Relaxed structures from a DFT study of vanadium (V, which isn't a vacancy) on Ta's site in Ta2O5 (C2/c)

They can include metastable forms and reference structures, such as a clean host or a free molecule. Learned potentials proposed many of the starting structures, and made any amorphous part.

A periodic cell (O50Ta19V), relaxed in r2SCAN:
70
Lattice="6.4114 -7.3006 0.0282 -7.7548 -2.4335 5.341 -5.068 -7.3006 -5.3974" pbc="T T T"
Ta -0.731 -13.411 -4.125
O -5.295 -6.729 -4.05
Ta -3.628 -10.964 -3.973
V -3.632 -6.092 -4.013
O -1.772 -14.942 -3.389
O -1.795 -10.078 -3.376
O 2.189 -11.982 -2.836
O -4.305 -9.489 -2.838
O -0.769 -12.432 -2.57
O -7.184 -10.004 -2.581
O -0.751 -7.581 -2.541
O -3.287 -11.839 -2.027
O 3.13 -9.404 -1.998
O -3.272 -6.967 -2.026
Ta -7.844 -8.505 -1.469
Ta -1.471 -6.079 -1.47
Ta -1.42 -10.924 -1.425
O 0.357 -10.254 -1.361
O -6.078 -7.783 -1.392
O 0.325 -5.366 -1.35
Ta -4.26 -13.34 -1.277
O -6.062 -12.7 -1.339
Ta 2.14 -10.98 -1.298
Ta -4.287 -8.469 -1.304
Ta 2.099 -6.052 -1.242
O -2.482 -14.27 -0.692
O -8.885 -11.811 -0.717
O -2.456 -9.394 -0.703
O 3.962 -6.953 -0.66
O -2.449 -4.515 -0.691
O -4.966 -9.99 -0.162
O -4.962 -5.143 -0.165
O 1.441 -7.551 -0.117
O 1.438 -2.675 -0.126
O -4.963 -14.918 -0.049
O -7.849 -14.337 0.101
O -1.462 -11.918 0.118
O -7.87 -9.455 0.107
O -1.464 -7.029 0.122
O -1.445 -2.154 0.137
O -3.972 -12.531 0.672
O -10.406 -10.005 0.679
O -3.966 -7.644 0.667
O 2.477 -5.208 0.703
O -3.959 -2.785 0.653
Ta -8.549 -10.957 1.223
Ta -2.119 -8.526 1.245
Ta -8.542 -6.133 1.238
Ta -2.111 -3.668 1.239
O -6.769 -11.657 1.303
O -0.339 -9.238 1.326
O -6.749 -6.805 1.31
O -0.336 -4.379 1.339
Ta -4.986 -10.956 1.396
Ta 1.443 -8.553 1.425
Ta -4.978 -6.096 1.41
O -3.136 -10.077 1.984
O -9.541 -7.661 1.952
O -3.131 -5.203 1.996
O -5.64 -9.476 2.542
O -5.649 -4.592 2.538
O 0.767 -7.076 2.602
O -2.121 -7.556 2.812
O -8.525 -5.135 2.787
O -4.628 -6.949 3.358
O -4.623 -2.089 3.35
Ta -2.797 -10.935 3.923
Ta -2.789 -6.057 3.936
O -1.024 -10.214 4.016
Ta -5.659 -3.604 4.094

A periodic cell (O50Ta19V, charge +2), relaxed in r2SCAN:
70
Lattice="6.4114 -7.3006 0.0282 -7.7548 -2.4335 5.341 -5.068 -7.3006 -5.3974" pbc="T T T"
Ta -0.787 -13.393 -4.135
V -3.664 -6.218 -4.148
Ta -3.618 -10.941 -3.98
O -5.331 -6.703 -4.015
O -1.787 -14.952 -3.376
O -1.778 -10.067 -3.374
O 2.81 -11.918 -2.953
O -4.302 -9.482 -2.855
O -0.807 -7.473 -2.637
O -0.796 -12.46 -2.546
O -7.189 -10.009 -2.549
O -3.262 -11.828 -2.006
O 3.122 -9.403 -1.981
O -3.284 -6.981 -1.99
Ta -1.408 -10.878 -1.509
O 0.438 -10.346 -1.479
Ta -7.848 -8.482 -1.484
O -6.085 -7.786 -1.384
Ta -1.501 -6.154 -1.363
O 0.285 -5.385 -1.364
Ta -4.288 -13.301 -1.26
O -6.086 -12.693 -1.346
Ta -4.301 -8.482 -1.301
Ta 2.06 -6.046 -1.242
Ta 2.219 -10.899 -1.082
O -8.896 -11.807 -0.725
O -2.425 -9.389 -0.713
O 3.951 -6.968 -0.653
O -2.503 -14.262 -0.638
O -2.425 -4.54 -0.621
O -4.954 -10.003 -0.158
O -4.944 -5.208 -0.238
O 1.445 -2.701 -0.156
O -4.999 -14.976 -0.131
O 1.431 -7.565 -0.121
O -7.868 -14.324 0.118
O -7.877 -9.447 0.097
O -1.397 -11.801 0.151
O -1.424 -7.065 0.197
O -1.457 -2.183 0.175
O -3.967 -12.508 0.641
O -10.433 -10.035 0.64
O -3.979 -2.803 0.634
O -3.953 -7.675 0.68
O 2.467 -5.213 0.701
Ta -8.478 -5.925 1.135
Ta -8.5 -10.949 1.167
O -6.764 -11.681 1.318
O -0.339 -9.267 1.339
Ta -2.133 -8.586 1.285
O -6.786 -6.811 1.287
Ta -2.045 -3.707 1.302
Ta -4.994 -10.931 1.419
Ta -4.983 -6.137 1.379
O -0.301 -4.421 1.387
Ta 1.395 -8.484 1.472
O -3.143 -10.111 2.005
O -3.148 -5.217 1.99
O -9.948 -7.468 2.102
O -5.661 -9.467 2.533
O -5.663 -4.602 2.459
O 0.75 -7.036 2.588
O -2.131 -7.589 2.835
O -8.549 -5.15 2.796
O -4.651 -6.954 3.343
O -4.635 -2.095 3.338
Ta -2.809 -6.084 3.925
Ta -2.796 -10.947 3.97
O -1.023 -10.245 4.025
Ta -5.655 -3.649 4.022

A periodic cell (O50Ta19V, charge -2, atomic moments summing to 1.8 μB), relaxed in r2SCAN:
70
Lattice="6.4114 -7.3006 0.0282 -7.7548 -2.4335 5.341 -5.068 -7.3006 -5.3974" pbc="T T T"
Ta -0.668 -13.453 -4.13
O -5.383 -6.783 -4.058
Ta -3.634 -11.014 -3.942
V -3.582 -6.062 -3.91
O -1.774 -14.966 -3.387
O -1.801 -10.084 -3.385
O 2.122 -11.899 -2.814
O -4.313 -9.487 -2.837
O -0.772 -12.443 -2.557
O -7.17 -10.006 -2.584
O -0.757 -7.572 -2.551
O -3.295 -11.843 -2.017
O 3.129 -9.376 -1.996
O -3.264 -6.964 -2.004
Ta -1.456 -10.979 -1.457
Ta -7.845 -8.498 -1.469
Ta -1.476 -6.063 -1.474
O -6.08 -12.661 -1.367
O 0.312 -10.235 -1.363
O -6.073 -7.785 -1.378
Ta 2.096 -10.947 -1.292
Ta -4.286 -8.474 -1.305
O 0.325 -5.367 -1.344
Ta -4.341 -13.462 -1.212
Ta 2.096 -6.055 -1.229
O -2.422 -14.247 -0.701
O -8.855 -11.834 -0.737
O -2.463 -9.39 -0.702
O 3.956 -6.952 -0.669
O -2.462 -4.515 -0.696
O -4.922 -14.888 -0.152
O -4.969 -9.977 -0.156
O 1.448 -7.58 -0.143
O -4.975 -5.121 -0.148
O 1.432 -2.709 -0.111
O -7.864 -14.332 0.098
O -1.442 -11.895 0.139
O -7.827 -9.459 0.098
O -1.448 -7.024 0.117
O -1.447 -2.16 0.124
O -10.319 -10.12 0.605
O -3.949 -12.494 0.678
O -3.961 -7.629 0.673
O 2.437 -5.215 0.678
O -3.952 -2.776 0.676
Ta -8.582 -10.95 1.208
Ta -2.117 -8.531 1.221
Ta -8.539 -6.113 1.228
Ta -2.131 -3.663 1.238
O -6.762 -11.656 1.286
O -0.339 -9.235 1.332
O -6.747 -6.798 1.321
O -0.355 -4.379 1.326
Ta -5 -10.959 1.396
Ta 1.443 -8.526 1.447
Ta -4.986 -6.073 1.428
O -3.13 -10.066 1.986
O -9.493 -7.624 1.974
O -3.123 -5.21 1.986
O -5.638 -9.465 2.537
O 0.778 -7.041 2.539
O -5.622 -4.606 2.576
O -2.114 -7.561 2.795
O -8.514 -5.122 2.791
O -4.617 -2.092 3.35
O -4.622 -6.965 3.353
Ta -2.796 -10.931 3.918
Ta -2.782 -6.068 3.935
O -1.022 -10.216 4.007
Ta -5.666 -3.597 4.167

A periodic cell (O50Ta19V, charge -4), relaxed in r2SCAN:
70
Lattice="6.4114 -7.3006 0.0282 -7.7548 -2.4335 5.341 -5.068 -7.3006 -5.3974" pbc="T T T"
Ta -0.624 -13.459 -4.156
O -5.334 -6.774 -4.036
Ta -3.633 -11.037 -3.905
V -3.506 -6.104 -3.802
O -1.756 -14.969 -3.396
O -1.808 -10.082 -3.404
O 2.183 -11.957 -2.777
O -4.335 -9.515 -2.832
O -0.741 -12.441 -2.574
O -7.158 -10.008 -2.593
O -0.753 -7.562 -2.577
O -3.277 -11.848 -2.005
O 3.151 -9.38 -1.965
O -3.282 -7.02 -1.917
Ta -1.542 -6.047 -1.586
Ta -1.458 -10.983 -1.5
Ta -7.851 -8.494 -1.49
O -6.078 -12.654 -1.351
O 0.325 -10.232 -1.381
O -6.075 -7.78 -1.37
Ta 2.091 -10.956 -1.254
Ta -4.323 -8.527 -1.273
O 0.319 -5.379 -1.348
Ta 2.062 -6.047 -1.197
Ta -4.353 -13.499 -1.146
O -2.405 -14.248 -0.711
O -8.844 -11.835 -0.732
O -2.463 -9.416 -0.701
O 3.976 -6.947 -0.665
O -2.454 -4.509 -0.698
O -4.921 -14.873 -0.067
O -4.986 -9.988 -0.118
O 1.448 -7.579 -0.117
O -4.975 -5.121 -0.131
O 1.436 -2.711 -0.083
O -7.84 -14.333 0.096
O -1.419 -11.906 0.109
O -7.812 -9.472 0.081
O -1.443 -7.031 0.076
O -1.432 -2.151 0.115
O -10.316 -10.08 0.636
O -3.934 -12.483 0.691
O -3.97 -7.64 0.692
O 2.442 -5.222 0.69
O -3.954 -2.778 0.682
Ta -8.54 -10.958 1.185
Ta -2.079 -8.473 1.162
Ta -8.486 -6.082 1.217
Ta -2.11 -3.646 1.207
O -6.744 -11.674 1.31
O -0.328 -9.252 1.322
O -6.726 -6.816 1.319
O -0.355 -4.402 1.322
Ta -4.968 -10.962 1.456
Ta 1.444 -8.529 1.481
Ta -4.966 -6.079 1.458
O -9.498 -7.608 1.855
O -3.124 -10.059 1.983
O -3.116 -5.204 1.981
O -5.644 -9.477 2.565
O 0.772 -7.069 2.58
O -5.623 -4.603 2.587
O -2.099 -7.551 2.787
O -8.483 -5.109 2.8
O -4.625 -6.957 3.373
O -4.6 -2.1 3.368
Ta -2.775 -10.905 3.893
Ta -2.77 -6.077 3.913
O -0.999 -10.191 4.034
Ta -5.663 -3.624 4.203

A periodic cell (O50Ta19V, charge -4, atomic moments summing to 1.9 μB), relaxed in r2SCAN:
70
Lattice="6.4114 -7.3006 0.0282 -7.7548 -2.4335 5.341 -5.068 -7.3006 -5.3974" pbc="T T T"
Ta -0.666 -13.449 -4.152
O -5.419 -6.831 -4.06
Ta -3.639 -11.013 -3.918
V -3.56 -6.118 -3.848
O -1.777 -14.965 -3.388
O -1.791 -10.082 -3.396
O 2.109 -11.9 -2.784
O -4.315 -9.475 -2.846
O -0.759 -12.446 -2.557
O -7.16 -9.999 -2.591
O -0.759 -7.561 -2.574
O -3.281 -11.813 -2.041
O 3.137 -9.377 -1.989
O -3.267 -6.982 -1.916
Ta -1.467 -10.992 -1.478
Ta -7.851 -8.488 -1.482
Ta -1.499 -6.045 -1.513
O -6.089 -12.628 -1.384
O 0.3 -10.222 -1.366
O -6.077 -7.777 -1.37
Ta 2.076 -10.942 -1.275
Ta -4.302 -8.493 -1.278
O 0.32 -5.371 -1.329
Ta -4.369 -13.489 -1.175
Ta 2.082 -6.053 -1.211
O -2.417 -14.247 -0.704
O -8.847 -11.839 -0.743
O -2.469 -9.404 -0.7
O 3.962 -6.949 -0.673
O -2.463 -4.504 -0.7
O -4.96 -14.868 -0.174
O -4.977 -9.986 -0.144
O 1.454 -7.584 -0.134
O -4.983 -5.118 -0.137
O 1.425 -2.704 -0.11
O -7.854 -14.328 0.093
O -1.432 -11.9 0.131
O -7.81 -9.463 0.084
O -1.45 -7.028 0.102
O -1.447 -2.158 0.114
O -10.284 -10.144 0.591
O -3.946 -12.494 0.674
O -3.975 -7.641 0.686
O 2.423 -5.198 0.663
O -3.952 -2.773 0.697
Ta -8.562 -10.957 1.189
Ta -2.099 -8.508 1.184
Ta -8.519 -6.102 1.223
Ta -2.128 -3.645 1.22
O -6.748 -11.67 1.29
O -0.339 -9.248 1.32
O -6.744 -6.805 1.328
O -0.358 -4.377 1.321
Ta -4.99 -10.955 1.425
Ta -4.973 -6.078 1.445
Ta 1.438 -8.524 1.468
O -9.491 -7.614 1.939
O -3.141 -10.065 1.989
O -3.118 -5.206 1.97
O -5.65 -9.472 2.542
O 0.771 -7.04 2.539
O -5.624 -4.607 2.57
O -2.105 -7.558 2.792
O -8.499 -5.112 2.794
O -4.611 -6.962 3.35
O -4.606 -2.086 3.368
Ta -2.796 -10.917 3.894
Ta -2.771 -6.074 3.912
O -1.013 -10.207 4.01
Ta -5.669 -3.615 4.176

A periodic cell (O50Ta19V, charge -3, atomic moments summing to 2.7 μB), relaxed in r2SCAN:
70
Lattice="6.4114 -7.3006 0.0282 -7.7548 -2.4335 5.341 -5.068 -7.3006 -5.3974" pbc="T T T"
Ta -0.669 -13.457 -4.145
O -5.419 -6.827 -4.064
Ta -3.638 -11.019 -3.927
V -3.563 -6.113 -3.859
O -1.781 -14.966 -3.384
O -1.796 -10.081 -3.397
O 2.114 -11.895 -2.79
O -4.317 -9.473 -2.844
O -0.758 -12.448 -2.557
O -7.166 -10.001 -2.589
O -0.761 -7.568 -2.564
O -3.279 -11.812 -2.04
O 3.138 -9.368 -1.996
O -3.264 -6.978 -1.929
Ta -1.464 -10.993 -1.474
Ta -7.85 -8.491 -1.475
Ta -1.496 -6.064 -1.487
O -6.096 -12.631 -1.383
O 0.301 -10.223 -1.369
O -6.075 -7.783 -1.369
Ta 2.083 -10.937 -1.283
Ta -4.297 -8.491 -1.289
O 0.319 -5.373 -1.344
Ta -4.367 -13.489 -1.188
Ta 2.085 -6.05 -1.228
O -2.416 -14.246 -0.698
O -8.846 -11.838 -0.746
O -2.463 -9.391 -0.698
O 3.952 -6.949 -0.676
O -2.46 -4.51 -0.697
O -4.955 -14.865 -0.182
O -4.969 -9.983 -0.144
O 1.449 -7.586 -0.147
O -4.978 -5.12 -0.142
O 1.431 -2.707 -0.109
O -7.863 -14.33 0.095
O -1.436 -11.891 0.135
O -7.813 -9.462 0.09
O -1.435 -7.022 0.12
O -1.446 -2.158 0.118
O -10.281 -10.145 0.584
O -3.946 -12.497 0.677
O -3.961 -7.634 0.685
O 2.412 -5.21 0.662
O -3.948 -2.769 0.695
Ta -8.567 -10.957 1.198
Ta -2.11 -8.525 1.206
Ta -8.529 -6.103 1.225
Ta -2.137 -3.656 1.232
O -6.746 -11.669 1.283
O -0.338 -9.241 1.333
O -6.744 -6.8 1.323
O -0.36 -4.372 1.321
Ta -4.993 -10.965 1.411
Ta -4.983 -6.072 1.434
Ta 1.44 -8.514 1.456
O -3.125 -10.064 1.987
O -9.474 -7.61 1.973
O -3.119 -5.212 1.979
O -5.643 -9.468 2.537
O 0.774 -7.035 2.528
O -5.615 -4.606 2.57
O -2.112 -7.563 2.792
O -8.505 -5.112 2.79
O -4.629 -6.966 3.351
O -4.615 -2.088 3.356
Ta -2.794 -10.924 3.913
Ta -2.774 -6.066 3.926
O -1.017 -10.21 4.006
Ta -5.667 -3.608 4.173

A periodic cell (O50Ta19V, charge -1, atomic moments summing to 0.9 μB), relaxed in r2SCAN:
70
Lattice="6.4114 -7.3006 0.0282 -7.7548 -2.4335 5.341 -5.068 -7.3006 -5.3974" pbc="T T T"
Ta -0.674 -13.449 -4.119
Ta -3.626 -10.983 -3.98
O -5.343 -6.769 -4.031
V -3.589 -6.033 -3.978
O -1.778 -14.955 -3.383
O -1.802 -10.087 -3.382
O 2.126 -11.934 -2.832
O -4.304 -9.483 -2.843
O -0.781 -12.438 -2.556
O -7.176 -10.009 -2.579
O -0.762 -7.58 -2.547
O -3.305 -11.838 -2.018
O 3.129 -9.392 -2
O -3.275 -6.951 -2.037
Ta -7.84 -8.502 -1.471
Ta -1.471 -6.075 -1.471
Ta -1.419 -10.946 -1.449
O 0.34 -10.233 -1.353
O -6.073 -7.786 -1.382
Ta -4.272 -13.357 -1.266
O -6.065 -12.701 -1.339
Ta 2.124 -10.967 -1.298
Ta -4.28 -8.471 -1.311
O 0.324 -5.368 -1.35
Ta 2.1 -6.049 -1.228
O -2.46 -14.258 -0.694
O -8.868 -11.832 -0.732
O -2.458 -9.389 -0.71
O 3.958 -6.954 -0.655
O -2.459 -4.518 -0.696
O -4.964 -9.98 -0.161
O -4.969 -5.129 -0.159
O -4.924 -14.913 -0.067
O 1.442 -7.564 -0.121
O 1.421 -2.71 -0.145
O -7.857 -14.344 0.106
O -1.459 -11.902 0.126
O -7.846 -9.453 0.103
O -1.456 -7.026 0.119
O -1.449 -2.164 0.128
O -10.356 -10.096 0.62
O -3.967 -12.516 0.675
O -3.961 -7.632 0.666
O 2.448 -5.209 0.689
O -3.955 -2.781 0.673
Ta -8.58 -10.948 1.208
Ta -2.124 -8.53 1.234
Ta -8.537 -6.114 1.232
Ta -2.117 -3.673 1.243
O -6.769 -11.651 1.287
O -0.34 -9.232 1.332
O -6.749 -6.801 1.313
O -0.344 -4.381 1.34
Ta -5.003 -10.953 1.396
Ta 1.448 -8.551 1.434
Ta -4.982 -6.078 1.42
O -3.135 -10.072 1.987
O -9.529 -7.64 1.961
O -3.118 -5.213 1.991
O -5.64 -9.473 2.548
O 0.764 -7.065 2.593
O -5.625 -4.599 2.556
O -2.117 -7.565 2.807
O -8.518 -5.127 2.789
O -4.623 -6.961 3.354
O -4.621 -2.088 3.353
Ta -2.799 -10.933 3.924
Ta -2.789 -6.072 3.943
O -1.026 -10.21 4.01
Ta -5.666 -3.591 4.135

A periodic cell (O50Ta19V, charge +1, atomic moments summing to 0.9 μB), relaxed in r2SCAN:
70
Lattice="6.4114 -7.3006 0.0282 -7.7548 -2.4335 5.341 -5.068 -7.3006 -5.3974" pbc="T T T"
Ta -0.73 -13.409 -4.124
Ta -3.633 -10.97 -3.971
O -5.292 -6.729 -4.045
V -3.634 -6.091 -4.014
O -1.771 -14.94 -3.385
O -1.799 -10.066 -3.373
O 2.19 -11.995 -2.821
O -4.304 -9.49 -2.839
O -0.768 -12.424 -2.571
O -7.181 -9.999 -2.58
O -0.752 -7.567 -2.553
O -3.285 -11.838 -2.029
O 3.132 -9.417 -2.002
O -3.265 -6.973 -2.039
Ta -7.842 -8.501 -1.474
Ta -1.456 -6.077 -1.468
Ta -1.422 -10.927 -1.427
O 0.353 -10.247 -1.362
O -6.077 -7.775 -1.391
O 0.329 -5.359 -1.351
Ta -4.266 -13.338 -1.277
O -6.064 -12.692 -1.341
Ta 2.129 -10.977 -1.284
Ta -4.295 -8.476 -1.3
Ta 2.102 -6.055 -1.241
O -2.486 -14.276 -0.688
O -8.89 -11.816 -0.713
O -2.464 -9.395 -0.7
O 3.962 -6.96 -0.656
O -2.456 -4.531 -0.686
O -4.971 -9.986 -0.164
O -4.969 -5.134 -0.157
O 1.44 -7.549 -0.118
O 1.437 -2.662 -0.118
O -4.966 -14.907 -0.044
O -7.847 -14.342 0.099
O -1.459 -11.919 0.12
O -7.867 -9.464 0.101
O -1.46 -7.039 0.116
O -1.443 -2.167 0.131
O -3.954 -2.782 0.648
O -3.968 -12.526 0.668
O -10.4 -9.991 0.674
O -3.962 -7.633 0.659
O 2.48 -5.203 0.7
Ta -8.532 -10.964 1.213
Ta -2.111 -8.532 1.244
Ta -8.54 -6.126 1.231
Ta -2.11 -3.669 1.244
O -6.762 -11.668 1.308
O -0.335 -9.244 1.326
O -6.754 -6.813 1.313
O -0.337 -4.385 1.34
Ta -4.981 -10.956 1.395
Ta 1.442 -8.548 1.425
Ta -4.985 -6.1 1.419
O -3.137 -10.074 1.984
O -9.556 -7.655 1.955
O -3.139 -5.198 2
O -5.638 -9.485 2.545
O -5.659 -4.598 2.539
O 0.766 -7.079 2.603
O -2.118 -7.551 2.806
O -8.532 -5.133 2.784
O -4.617 -2.096 3.347
O -4.626 -6.954 3.352
Ta -2.791 -10.931 3.925
Ta -2.785 -6.06 3.934
O -1.024 -10.207 4.016
Ta -5.662 -3.606 4.091

A periodic cell (O120Ta47V), relaxed in r2SCAN:
168
Lattice="-12.8228 0 -0.0563 -3.7247 7.3006 -10.7666 -3.7247 -7.3006 -10.7666" pbc="T T T"
O -17.85 -0.27 -20.849
O -7.666 0.561 -20.188
O -10.551 -0.344 -19.559
O -13.073 0.274 -19.014
O -15.951 -0.284 -18.731
O -12.075 -2.085 -18.184
O -18.472 0.336 -18.217
Ta -16.674 1.222 -17.663
Ta -10.232 -1.19 -17.6
O -14.877 1.931 -17.552
O -8.459 -0.483 -17.524
Ta -6.67 -1.167 -17.441
Ta -13.101 1.248 -17.448
O -17.662 -2.089 -16.893
O -11.254 0.348 -16.859
O -17.657 2.781 -16.89
O -7.341 -2.69 -16.297
O -13.762 -0.266 -16.335
O -7.346 2.148 -16.308
O -16.658 0.271 -16.071
O -10.236 -2.161 -16.032
O -10.234 2.7 -16.034
O -12.747 -2.777 -15.494
O -6.34 -0.349 -15.467
O -12.755 2.094 -15.496
Ta -17.314 -1.226 -14.953
Ta -17.324 3.627 -14.952
Ta -10.9 -3.666 -14.916
Ta -10.913 1.2 -14.913
O -9.125 -4.368 -14.824
O -15.539 -1.939 -14.848
Ta -13.765 -1.228 -14.771
O -9.137 0.495 -14.819
O -15.542 2.932 -14.849
Ta -13.77 3.639 -14.751
Ta -7.344 -3.66 -14.743
Ta -7.357 1.193 -14.732
O -11.927 -0.348 -14.171
O -11.928 4.53 -14.172
O -5.501 -2.779 -14.148
O -5.516 2.085 -14.15
O -14.439 -4.625 -13.596
O -8.016 -2.167 -13.611
O -14.43 0.266 -13.64
O -8.025 2.7 -13.614
O -14.438 5.147 -13.626
O -17.313 -5.142 -13.378
O -17.318 -0.268 -13.376
O -17.321 4.592 -13.38
O -10.912 -2.7 -13.346
O -10.919 2.175 -13.348
O -6.995 -4.524 -12.784
O -13.43 -2.097 -12.81
O -7.005 0.343 -12.781
O -13.424 2.784 -12.806
O -7.007 5.206 -12.789
Ta -11.565 -6.07 -12.235
Ta -5.159 -3.638 -12.209
Ta -11.565 -1.2 -12.219
Ta -5.165 1.234 -12.203
O -16.21 1.938 -12.164
Ta -11.586 3.679 -12.225
Ta -5.167 6.092 -12.211
O -9.789 -5.364 -12.135
Ta -14.392 -3.608 -12.063
O -16.191 -2.968 -12.136
O -9.793 -0.497 -12.127
Ta -14.435 1.233 -12.07
O -9.805 4.375 -12.137
Ta -14.447 6.123 -12.062
Ta -8.006 -6.068 -12.048
Ta -8.015 -1.204 -12.042
Ta -8.027 3.667 -12.046
O -12.612 -4.534 -11.491
O -6.172 -2.094 -11.464
O -12.591 0.344 -11.493
O -6.184 2.779 -11.465
O -12.608 5.228 -11.482
O -15.098 -0.278 -10.958
O -8.68 -2.712 -10.929
O -8.694 2.163 -10.928
O -15.104 4.625 -10.941
O -8.682 7.033 -10.93
O -15.092 -5.187 -10.842
O -11.587 -7.024 -10.661
O -11.594 -2.185 -10.671
O -11.585 2.706 -10.662
O -5.146 -4.609 -10.64
O -5.167 0.267 -10.634
O -5.166 5.14 -10.632
O -7.641 -5.221 -10.095
O -14.094 -2.802 -10.123
O -7.675 -0.35 -10.095
O -14.093 2.088 -10.128
O -7.682 4.521 -10.1
Ta -5.787 -6.112 -9.522
O -10.458 -4.383 -9.458
Ta -12.25 -3.706 -9.527
Ta -5.833 -1.237 -9.517
O -10.473 0.494 -9.454
Ta -12.251 1.198 -9.546
Ta -5.84 3.633 -9.518
O -10.479 5.38 -9.46
Ta -12.262 6.079 -9.541
V -15.104 -6.096 -9.437
Ta -8.679 -3.684 -9.364
O -4.058 -1.946 -9.426
Ta -15.107 -1.24 -9.386
Ta -8.695 1.196 -9.36
O -4.064 2.925 -9.432
Ta -15.113 3.635 -9.385
Ta -8.696 6.069 -9.362
O -13.258 -5.23 -8.822
O -6.843 -2.783 -8.78
O -13.264 -0.351 -8.812
O -6.855 2.087 -8.779
O -13.269 4.527 -8.808
O -2.873 -4.679 -8.241
O -9.353 -2.176 -8.247
O -2.952 0.263 -8.218
O -9.364 2.699 -8.24
O -2.963 5.124 -8.216
O -5.82 -5.144 -7.96
O -12.243 -2.711 -7.975
O -12.252 2.167 -7.98
O -5.837 -0.269 -7.947
O -5.844 4.599 -7.949
O -14.755 -2.104 -7.455
O -8.335 -4.524 -7.417
O -8.348 0.344 -7.413
O -14.759 2.776 -7.445
Ta -12.918 -1.205 -6.866
Ta -12.921 3.672 -6.86
Ta -6.495 -3.632 -6.834
O -4.713 -2.959 -6.768
O -11.14 -0.5 -6.774
Ta -6.508 1.236 -6.832
O -11.141 4.372 -6.769
Ta -2.932 -3.685 -6.697
Ta -9.364 -1.204 -6.683
O -4.731 1.94 -6.742
Ta -9.365 3.673 -6.676
Ta -2.954 1.235 -6.65
O -7.517 -2.089 -6.096
O -13.936 0.342 -6.128
O -7.525 2.781 -6.093
O -10.034 -2.699 -5.556
O -3.625 -0.271 -5.537
O -10.036 2.172 -5.547
O -12.922 -2.164 -5.293
O -6.512 0.27 -5.263
O -12.922 2.7 -5.295
O -2.613 -2.792 -4.722
O -9.021 -0.346 -4.731
O -2.607 2.085 -4.706
Ta -7.179 -1.238 -4.151
Ta -13.59 1.193 -4.181
O -5.404 -1.944 -4.064
O -11.811 0.492 -4.086
Ta -3.621 -1.25 -3.978
Ta -10.035 1.194 -3.988
O -1.785 -0.353 -3.392
O -8.198 2.09 -3.408
O -4.284 0.258 -2.844
O -7.18 -0.27 -2.579
O -9.691 0.349 -2.037
O -12.497 -0.483 -1.408
O -2.438 0.344 -0.694
